Relaxed surfaces of GeMg2O4 (Fd-3m)

Miller indices refer to the conventional cell with roughly a = 8.2 Å. A slab's termination, or an adsorbate's site, needn't be the most stable one. Unless it was free, the lattice is the bulk crystal's, which may come from another functional.

A (100) slab (6 Ge, 12 Mg and 24 O atoms), relaxed in r2SCAN:
42
Lattice="5.8321 0 0 0 5.8321 0 0 0 26.6957" pbc="T T F"
O 4.595 1.654 7.022
O 3.73 4.186 7.025
Mg 4.166 0.004 7.598
Ge 4.165 2.92 8.066
O 2.775 0.029 9.195
Mg 1.192 1.433 9.204
O 2.66 2.847 9.171
O 5.673 2.991 9.169
Mg 1.31 4.405 9.203
O 5.557 5.81 9.193
Ge 4.167 0.004 10.329
Mg 2.7 2.898 11.243
Mg 5.634 2.941 11.242
O 1.238 1.439 11.271
O 4.179 1.474 11.305
O 1.264 4.4 11.271
O 4.155 4.365 11.305
Ge 1.251 0.003 12.327
Mg 4.167 1.462 13.348
O 2.702 2.92 13.34
O 5.631 2.919 13.339
Mg 4.167 4.378 13.348
O 2.702 0.004 13.356
O 5.631 0.003 13.356
Ge 1.251 2.919 14.368
O 4.155 1.449 15.39
O 1.264 1.484 15.425
O 1.238 4.355 15.425
O 4.179 4.39 15.39
Mg 5.634 0.025 15.453
Mg 2.7 5.814 15.453
Ge 4.167 2.92 16.367
O 5.673 0.075 17.527
Mg 1.31 1.489 17.493
O 2.775 2.945 17.501
O 5.557 2.894 17.503
Mg 1.192 4.349 17.492
O 2.66 5.763 17.524
Ge 4.165 0.003 18.63
Mg 4.166 2.92 19.098
O 3.73 1.27 19.671
O 4.595 4.57 19.674

A (100) slab (6 Ge, 12 Mg and 24 O atoms), relaxed in r2SCAN with the first 14 atoms held:
42
Lattice="5.8321 0 0 0 5.8321 0 0 0 25.6627" pbc="T T F"
Ge 1.458 2.916 11.284
Mg 0 0 12.315
Mg 2.916 0 12.315
O 1.458 1.461 12.313
O 4.374 1.461 12.317
O 1.458 4.371 12.313
O 4.374 4.371 12.317
Ge 4.374 2.916 13.346
O 2.919 0 14.379
O 5.829 0 14.379
Mg 1.458 1.458 14.377
O 2.919 2.916 14.375
O 5.829 2.916 14.375
Mg 1.458 4.374 14.377
Ge 4.374 0 7.107
O 4.374 1.513 8.146
O 4.374 4.319 8.146
O 1.458 1.449 8.155
O 1.458 4.383 8.155
Mg 0.07 2.916 8.25
Mg 2.846 2.916 8.25
Ge 1.458 0 9.177
O 2.918 0 10.227
O 5.83 0 10.227
Mg 4.374 1.456 10.244
Mg 4.374 4.376 10.244
O 0.003 2.916 10.266
O 2.913 2.916 10.266
Ge 4.374 0 15.366
O 4.374 1.427 16.388
O 4.374 4.405 16.388
O 1.458 1.494 16.527
Mg 2.957 2.916 16.471
Mg 5.791 2.916 16.471
O 1.458 4.339 16.527
Ge 1.458 0 17.542
Mg 4.374 1.215 18.404
Mg 4.374 4.617 18.404
O 0.028 0 18.542
O 2.888 0 18.542
O 3.58 2.916 18.535
O 5.168 2.916 18.535

A (310) slab (16 Ge, 32 Mg and 64 O atoms), relaxed in r2SCAN:
112
Lattice="8.2478 0 0 0 13.0409 0 0 0 26.0518" pbc="T T F"
O 0.128 3.882 7.011
O 3.893 9.191 7.295
Mg 0.725 2.195 7.435
O 2.303 11.659 7.623
O 1.755 6.086 7.858
Mg 3.052 7.495 7.929
O 7.987 0.819 8.289
Ge 1.005 4.635 8.29
Ge 3.142 10.315 8.312
O 4.729 6.809 8.561
Mg 0.979 12.449 8.632
O 2.058 2.93 8.721
O 5.956 2.69 9.02
O 1.977 9.079 9.092
Mg 4 2.954 9.174
O 6.424 9.119 9.184
Mg 0.079 9.286 9.336
Ge 6.984 1.418 9.644
Mg 6.064 4.786 9.677
O 8.153 4.801 9.713
Mg 6.187 10.996 9.748
O 4.172 11.079 9.662
Ge 5.369 7.818 9.77
O 0.019 11.199 9.813
O 4.118 4.631 9.987
O 6.057 13.025 10.209
O 1.956 12.98 10.334
Mg 3.996 12.964 10.421
O 2.047 6.534 10.649
O 6.38 6.595 10.6
Mg 0.106 6.544 10.707
O 4.037 1.902 10.914
Mg 1.952 1.981 10.851
O 8.156 1.958 10.894
Mg 2.162 8.435 11.02
O 4.207 8.468 11.04
Ge 3.068 5.253 11.199
O 0.062 8.521 11.185
Ge 1.03 11.718 11.215
Mg 8.189 3.918 11.619
O 1.985 3.882 11.655
O 6.168 3.923 11.661
Mg 4.141 10.386 11.651
O 6.206 10.441 11.74
O 2.072 10.41 11.751
Ge 5.121 2.608 12.22
O 4.092 12.346 12.322
Mg 6.152 12.412 12.32
Ge 7.196 9.122 12.439
O 8.207 12.399 12.418
O 4.108 5.894 12.507
Mg 6.153 5.864 12.464
O 8.211 5.859 12.562
O 2.041 1.253 12.889
O 6.148 1.295 12.872
Mg 8.223 1.326 12.973
Mg 4.099 7.803 13.079
O 2.024 7.834 13.179
O 6.165 7.876 13.163
O 8.232 3.234 13.544
O 4.088 3.269 13.489
Ge 3.073 0.007 13.613
Mg 2.029 3.265 13.588
O 4.083 9.771 13.633
Mg 2.028 9.757 13.732
O 8.216 9.824 13.73
Ge 0.997 6.52 13.832
O 2.082 11.728 14.312
O 6.196 11.759 14.301
O 2.045 5.206 14.391
Mg 4.065 5.21 14.433
O 6.109 5.246 14.396
Mg 0.017 11.783 14.401
Ge 5.154 10.452 14.837
O 4.186 0.608 14.867
Ge 7.192 3.876 14.853
O 0.083 0.66 15.012
Mg 6.286 0.694 15.032
O 8.161 7.226 15.138
Mg 6.076 7.148 15.2
O 4.032 7.17 15.158
Mg 4.23 2.584 15.345
O 6.171 2.594 15.402
O 2.256 2.534 15.451
Mg 8.12 9.205 15.631
O 6.08 9.189 15.718
O 1.933 9.145 15.843
O 8.242 4.498 16.065
O 4.143 10.971 16.239
Ge 1.245 1.31 16.281
O 4.029 4.327 16.339
Mg 2.063 11.173 16.304
Mg 1.94 4.342 16.374
Ge 2.861 7.71 16.408
O 0.049 11.091 16.39
Mg 4.203 12.883 16.716
O 2.3 0.009 16.868
Mg 8.124 6.175 16.878
O 6.101 0.05 16.96
O 1.832 6.439 17.032
O 6.182 6.199 17.331
Mg 5.103 9.72 17.42
O 0.605 2.32 17.491
Ge 7.266 11.855 17.74
Ge 5.129 4.494 17.761
O 3.863 8.31 17.763
Mg 7.176 1.633 18.123
O 5.879 3.043 18.194
O 6.427 10.511 18.429
Mg 4.849 6.933 18.617
O 8.017 12.978 18.757
O 4.252 5.247 19.041

A (211) slab (14 Ge, 28 Mg and 56 O atoms), relaxed in r2SCAN:
98
Lattice="5.8321 0 0 0 14.2856 0 0 0 26.105" pbc="T T F"
Mg 0.395 4.347 6.778
O 0.357 6.268 6.953
O 3.697 7.511 7.089
O 4.37 4.455 7.301
Ge 4.631 6.158 7.818
Mg 1.59 7.407 7.936
O 1.657 3.864 8.017
O 4.299 10.691 7.986
Ge 4.202 8.991 8.218
O 1.407 10.849 8.279
Mg 3.417 3.156 8.439
O 0.22 1.173 8.483
O 2.928 1.271 8.626
O 5.76 8.366 8.805
Mg 2.882 11.812 8.934
Mg 5.771 11.82 8.899
O 2.77 8.506 9.116
Mg 4.513 0.591 9.295
Ge 1.515 0.651 9.498
O 1.438 6.15 9.626
O 4.365 6.156 9.575
Ge 1.368 4.378 9.683
O 1.487 13.167 9.67
Mg 1.348 9.661 9.788
O 4.365 13.015 9.803
O 2.885 3.691 10.328
O 5.759 3.674 10.337
Mg 2.849 7.257 10.625
Mg 5.81 7.261 10.557
O 5.742 10.747 10.711
O 2.9 10.759 10.734
O 1.463 1.205 11.219
Mg 4.343 4.793 11.198
O 4.378 1.001 11.256
O 1.387 8.398 11.477
O 4.346 8.378 11.46
Mg 1.425 11.901 11.483
Ge 4.352 13.522 11.546
Ge 4.32 10.155 11.579
Mg 5.811 2.385 11.941
Mg 2.91 2.384 11.96
O 5.795 5.966 12.124
O 2.887 5.959 12.154
O 2.885 13.038 12.374
O 5.824 13.035 12.371
O 4.348 3.556 12.839
O 1.43 3.567 12.864
Ge 1.412 5.334 12.951
Mg 1.439 0 13.053
Mg 4.362 7.143 13.053
Ge 1.412 8.952 13.154
O 1.43 10.718 13.241
O 4.348 10.73 13.266
O 2.885 1.247 13.731
O 5.824 1.251 13.734
O 2.887 8.327 13.951
O 5.795 8.32 13.981
Mg 2.91 11.902 14.145
Mg 5.811 11.901 14.164
Ge 4.32 4.13 14.526
Ge 4.352 0.764 14.559
Mg 1.425 2.385 14.622
O 1.387 5.888 14.628
O 4.346 5.908 14.645
O 4.378 13.285 14.849
Mg 4.343 9.492 14.907
O 1.463 13.081 14.886
O 2.9 3.527 15.371
O 5.742 3.539 15.394
Mg 2.849 7.029 15.48
Mg 5.81 7.025 15.548
O 2.885 10.595 15.777
O 5.759 10.612 15.768
O 4.365 1.271 16.302
Mg 1.348 4.625 16.317
O 1.487 1.119 16.435
Ge 1.368 9.908 16.422
O 1.438 8.136 16.479
O 4.365 8.13 16.53
Ge 1.515 13.635 16.607
Mg 4.513 13.694 16.81
O 2.77 5.78 16.989
Mg 2.882 2.474 17.171
Mg 5.771 2.466 17.206
O 5.76 5.92 17.3
O 2.928 13.015 17.479
O 0.22 13.113 17.622
Mg 3.417 11.129 17.666
O 1.407 3.436 17.826
Ge 4.202 5.294 17.887
O 4.299 3.595 18.119
O 1.657 10.421 18.088
Mg 1.59 6.878 18.169
Ge 4.631 8.128 18.287
O 4.37 9.83 18.804
O 3.697 6.775 19.016
O 0.357 8.018 19.152
Mg 0.395 9.938 19.327
